Relaxed crystal structures

Ni2Te3 (R-3c), relaxed in r2SCAN:
{"group": "R-3c", "cell": {"a": 6.599, "c": 17.171}, "sites": [["Ni", "12c", 0, 0, 0.1522], ["Te", "18e", 0.3073, 0, 0.25]]}

Ir2Te3 (R-3c), relaxed in r2SCAN:
{"group": "R-3c", "cell": {"a": 6.757, "c": 17.682}, "sites": [["Ir", "12c", 0, 0, 0.1478], ["Te", "18e", 0.2965, 0, 0.25]]}

Pt2Te3 (R-3c), relaxed in r2SCAN:
{"group": "R-3c", "cell": {"a": 6.924, "c": 18.114}, "sites": [["Pt", "12c", 0, 0, 0.1499], ["Te", "18e", 0.2994, 0, 0.25]]}

Pt2Hg3 (R-3c), relaxed in r2SCAN:
{"group": "R-3c", "cell": {"a": 7.893, "c": 11.123}, "sites": [["Pt", "12c", 0, 0, 0.1227], ["Hg", "18e", 0.3118, 0, 0.25]]}

Pd2Te3 (R-3c), relaxed in r2SCAN:
{"group": "R-3c", "cell": {"a": 6.971, "c": 17.791}, "sites": [["Pd", "12c", 0, 0, 0.1521], ["Te", "18e", 0.3056, 0, 0.25]]}

Pt2Bi3 (R-3c), relaxed in r2SCAN:
{"group": "R-3c", "cell": {"a": 7.262, "c": 17.084}, "sites": [["Pt", "12c", 0, 0, 0.1564], ["Bi", "18e", 0.3238, 0, 0.25]]}

Pt2As3 (R-3c), relaxed in r2SCAN:
{"group": "R-3c", "cell": {"a": 6.524, "c": 15.53}, "sites": [["Pt", "12c", 0, 0, 0.1457], ["As", "18e", 0.3062, 0, 0.25]]}
